Relaxed surfaces of BaSrMgIrO6 (F-43m)

Miller indices refer to the conventional cell with roughly a = 8.0 Å. A slab's termination, or an adsorbate's site, needn't be the most stable one. Unless it was free, the lattice is the bulk crystal's, which may come from another functional.

A (110) slab (4 Ba, 4 Ir, 4 Mg, 24 O and 4 Sr atoms), relaxed in r2SCAN:
40
Lattice="5.651 0 0 0 7.9722 0 0 0 27.004" pbc="T T F"
O 1.422 4.063 8.012
O 4.229 4.063 8.012
O 2.826 1.99 9.238
Ba 0 2.137 9.23
Ir 2.826 4.006 9.18
O 2.826 5.996 9.274
Sr 0 5.713 9.452
Mg 2.826 7.97 9.516
O 1.302 7.963 10.643
O 4.349 7.963 10.643
O 1.454 3.959 10.664
O 4.197 3.959 10.664
O 0 1.919 12.064
Sr 2.826 2.098 12.056
Mg 0 3.969 12.127
Ba 2.826 5.932 12.092
O 0 6.037 12.085
Ir 0 7.971 12.067
O 1.372 7.969 13.412
O 4.279 7.969 13.412
O 1.453 3.982 13.592
O 4.198 3.982 13.592
Ba 0 1.946 14.912
O 2.826 2.051 14.92
Ir 2.826 3.985 14.937
O 2.826 5.905 14.939
Sr 0 6.084 14.948
Mg 2.826 7.955 14.877
O 1.371 7.944 16.34
O 4.28 7.944 16.34
O 1.524 3.977 16.361
O 4.127 3.977 16.361
Mg 0 3.984 17.488
Sr 2.826 1.727 17.552
O 0 2.01 17.729
Ir 0 0.019 17.824
O 0 5.976 17.767
Ba 2.826 6.122 17.774
O 1.404 0.077 18.992
O 4.247 0.077 18.992

A (100) slab (4 Ba, 4 Ir, 4 Mg, 24 O and 4 Sr atoms), relaxed in r2SCAN with the first 20 atoms held:
40
Lattice="5.651 0 0 0 5.651 0 0 0 29.8154" pbc="T T F"
O 0 0 11.886
Ba 2.826 0 11.95
Sr 0 2.826 11.95
O 2.826 2.826 12.014
Mg 0 0 13.943
O 1.462 1.462 13.943
O 4.189 1.462 13.943
Ir 2.826 2.826 13.943
O 1.462 4.189 13.943
O 4.189 4.189 13.943
Sr 2.826 0 15.936
Ba 0 2.826 15.936
O 2.826 2.826 15.872
O 0 0 16
Ir 0 0 17.929
O 1.364 1.364 17.929
O 4.287 1.364 17.929
Mg 2.826 2.826 17.929
O 1.364 4.287 17.929
O 4.287 4.287 17.929
O 2.826 2.826 7.84
O 0 0 7.992
Ba 0 2.826 7.959
Sr 2.826 0 8.229
Ir 0 0 9.942
O 1.361 1.366 9.946
O 4.29 1.366 9.946
Mg 2.826 2.826 9.862
O 1.361 4.285 9.946
O 4.29 4.285 9.946
O 0 0 19.872
O 2.826 2.826 19.947
Ba 2.826 0 19.958
Sr 0 2.826 20.02
Ir 2.826 2.826 21.804
Mg 0 0 21.885
O 1.469 1.497 21.895
O 4.182 1.497 21.895
O 1.469 4.154 21.895
O 4.182 4.154 21.895

A (311) slab (10 Ba, 10 Ir, 10 Mg, 60 O and 10 Sr atoms, net moment 1.5 μB), relaxed in r2SCAN with the first 42 atoms held:
100
Lattice="9.7719 0 0 -3.236 10.8144 0 0 0 29.0111" pbc="T T F"
Mg 3.252 0.988 12.096
Mg 1.634 6.395 12.096
O -0.789 2.717 12.636
O -2.407 8.124 12.636
Sr 9.764 0.005 12.699
O 4.097 2.768 12.72
O 3.312 5.38 12.718
Sr 8.146 5.412 12.699
O 2.479 8.175 12.72
O 1.694 10.788 12.718
Ir 4.886 4.429 13.301
Ir 3.268 9.837 13.301
O 7.293 0.683 13.882
Ba 1.626 3.447 13.903
O 6.46 3.478 13.884
O 5.675 6.091 13.882
Ba 0.008 8.854 13.903
O 4.842 8.885 13.884
O 2.407 0.735 13.966
O 0.789 6.142 13.966
Mg 8.138 2.464 14.506
Mg 6.52 7.871 14.506
O 4.097 4.193 15.045
O 2.479 9.601 15.045
O 0.044 1.45 15.127
Sr 4.878 1.481 15.108
O -0.789 4.245 15.129
O -1.574 6.857 15.127
Sr 3.26 6.888 15.108
O -2.407 9.652 15.129
Ir 1.618 0.499 15.71
Ir 0 5.906 15.71
O 2.407 2.16 16.291
Ba 6.512 4.923 16.312
O 1.574 4.955 16.293
O 0.789 7.567 16.291
Ba 4.894 10.33 16.312
O -0.044 10.362 16.293
O 7.293 2.211 16.375
O 5.675 7.618 16.375
Mg 3.252 3.94 16.915
Mg 1.634 9.348 16.915
O 2.783 7.429 7.137
O 2.761 5.079 8.453
Ir 3.428 6.844 8.634
Ba 0.161 5.769 9.041
O 5.09 6.141 8.952
Ba 1.835 0.495 9.174
O 0.814 3.062 9.174
O 3.974 8.709 9.153
O -0.557 8.639 9.265
Mg 6.567 5.124 9.874
Mg 5.045 10.144 9.861
O 2.354 6.944 10.142
O 4.037 1.25 10.205
O 8.119 3.912 10.185
O 8.898 1.192 10.264
O 7.551 6.668 10.342
O 6.736 9.371 10.303
Sr 3.142 3.694 10.43
Sr 1.629 9.412 10.472
Ir -0.076 2.89 10.811
Ir -1.507 8.362 10.882
O 0.765 4.597 11.375
O 1.48 1.92 11.472
Ba 6.457 1.955 11.471
O 5.608 4.635 11.468
O 0.014 7.392 11.538
Ba 4.966 7.432 11.548
O -0.788 10.022 11.536
O 4.04 10.111 11.541
O 5.69 0.312 17.425
Sr -1.634 8.364 17.365
O 0.867 0.224 17.486
Sr -0.04 2.936 17.49
O 4.836 2.893 17.548
O -0.79 5.721 17.486
O 3.401 8.348 17.53
O 4.149 5.707 17.69
Ir 6.424 1.951 18.134
Ir 4.976 7.412 18.23
O 2.241 3.634 18.623
O 7.963 0.953 18.679
O 7.095 3.637 18.747
Ba 3.248 0.842 18.807
Ba 1.633 6.532 18.816
O 6.576 6.463 18.826
O 0.886 9.109 18.824
O 5.794 9.122 18.752
Mg 9.618 0.174 19.146
Mg 8.096 5.201 19.154
Sr 3.147 9.818 19.57
O 5.621 1.59 19.786
Sr 4.665 4.28 19.823
O 0.736 1.733 19.903
O -0.055 4.423 19.909
O 4.099 7.317 19.866
Ir 1.569 3.439 20.345
O 2.361 5.011 20.918
O 3.055 2.527 20.956

A (111) slab (6 Ba, 6 Ir, 6 Mg, 36 O and 6 Sr atoms), relaxed in r2SCAN with the first 22 atoms held:
60
Lattice="5.651 0 0 0 9.7719 0 0 0 29.6308" pbc="T T F"
Mg 2.826 4.87 12.51
Mg 0 9.756 12.51
Ba 2.826 1.61 13.663
O 0 1.662 13.7
O 1.364 4.025 13.703
O 4.287 4.025 13.703
Ba 0 6.496 13.663
O 2.826 6.548 13.7
O 1.462 8.911 13.703
O 4.189 8.911 13.703
Ir 0 3.236 14.815
Ir 2.826 8.122 14.815
O 1.364 2.447 15.928
O 4.287 2.447 15.928
O 0 4.81 15.931
O 1.462 7.333 15.928
O 4.189 7.333 15.928
O 2.826 9.696 15.931
Sr 2.826 4.862 15.968
Sr 0 9.748 15.968
Mg 2.826 1.602 17.121
Mg 0 6.488 17.121
Mg 2.826 8.121 8.386
O 2.826 0.064 9.02
O 1.339 7.225 8.956
O 4.312 7.225 8.956
Ba 2.826 4.739 9.072
Ba 0 0.138 9.154
O 1.459 2.411 9.194
O 4.192 2.411 9.194
O 0 4.881 9.189
Ir 0 6.465 10.145
Ir 2.826 1.642 10.202
O 0 8.104 11.228
O 1.462 0.776 11.322
O 4.189 0.776 11.322
Sr 0 3.233 11.289
O 1.389 5.763 11.289
O 4.262 5.763 11.289
O 2.826 3.199 11.351
Sr 2.826 8.151 11.527
Ba 0 3.219 18.203
O 1.368 0.771 18.306
O 4.283 0.771 18.306
Ba 2.826 8.103 18.299
O 0 8.151 18.293
O 2.826 3.238 18.445
O 1.452 5.614 18.352
O 4.199 5.614 18.352
Ir 2.826 4.894 19.528
Ir 0 9.706 19.462
Sr 2.826 1.371 20.29
Sr 0 6.616 20.372
O 2.826 6.449 20.515
O 1.349 8.956 20.495
O 4.302 8.956 20.495
O 0 1.533 20.613
O 1.466 4.156 20.695
O 4.185 4.156 20.695
Mg 0 3.233 21.309

A (210) slab (6 Ba, 6 Ir, 6 Mg, 36 O and 6 Sr atoms), relaxed in r2SCAN with the first 30 atoms held:
60
Lattice="7.9917 0 0 3.9959 8.9175 0 0 0 27.3191" pbc="T T F"
O 3.996 8.053 11.348
O 2.067 3.564 11.41
Ir 3.996 3.564 11.41
O 5.924 3.564 11.41
Mg 7.992 3.564 11.41
O 7.992 7.991 11.472
Sr 1.998 0.886 12.303
Ba 5.994 0.886 12.303
O 3.996 5.288 12.275
O 7.992 5.403 12.332
O 3.996 2.699 13.134
Mg 3.996 7.127 13.196
O 6.063 7.127 13.196
Ir 7.992 7.127 13.196
O 9.92 7.127 13.196
O 7.992 2.637 13.258
O 7.992 0.049 14.118
Ba 1.998 4.45 14.089
Sr 5.994 4.45 14.089
O 7.992 8.851 14.061
O 7.992 6.263 14.921
O 1.929 1.773 14.983
Mg 3.996 1.773 14.983
O 6.063 1.773 14.983
Ir 7.992 1.773 14.983
O 3.996 6.201 15.045
O 7.992 3.497 15.847
O 3.996 3.612 15.904
Ba 5.994 8.014 15.876
Sr 9.99 8.014 15.876
O 7.919 1.076 8.025
Ba 1.811 2.8 8.832
O 3.915 7.228 8.812
Sr 6.202 2.65 9.084
O 7.944 4.397 9.504
Ir 11.98 8.905 9.549
O 1.998 0.019 9.588
O 5.965 0.028 9.619
O 3.997 4.38 9.678
Mg 3.984 0.08 9.852
Ba 5.983 6.195 10.397
O 3.991 1.873 10.467
O 8.023 1.709 10.572
Sr 10.151 6.259 10.596
O 5.943 5.277 16.741
Mg 7.99 5.448 16.666
O 8.005 1.003 16.769
Ir 3.97 5.331 16.828
O 10.006 5.256 16.751
O 4.009 0.971 16.894
Sr 2.15 2.659 17.395
Ba 5.914 2.711 17.609
O 3.94 7.061 17.56
O 8.042 7.288 17.554
O 3.925 4.31 18.383
Mg 4.019 8.752 18.389
O 5.969 0.121 18.505
O 2.054 0.216 18.52
Ir 8.01 8.85 18.59
O 4.012 0.079 20.322
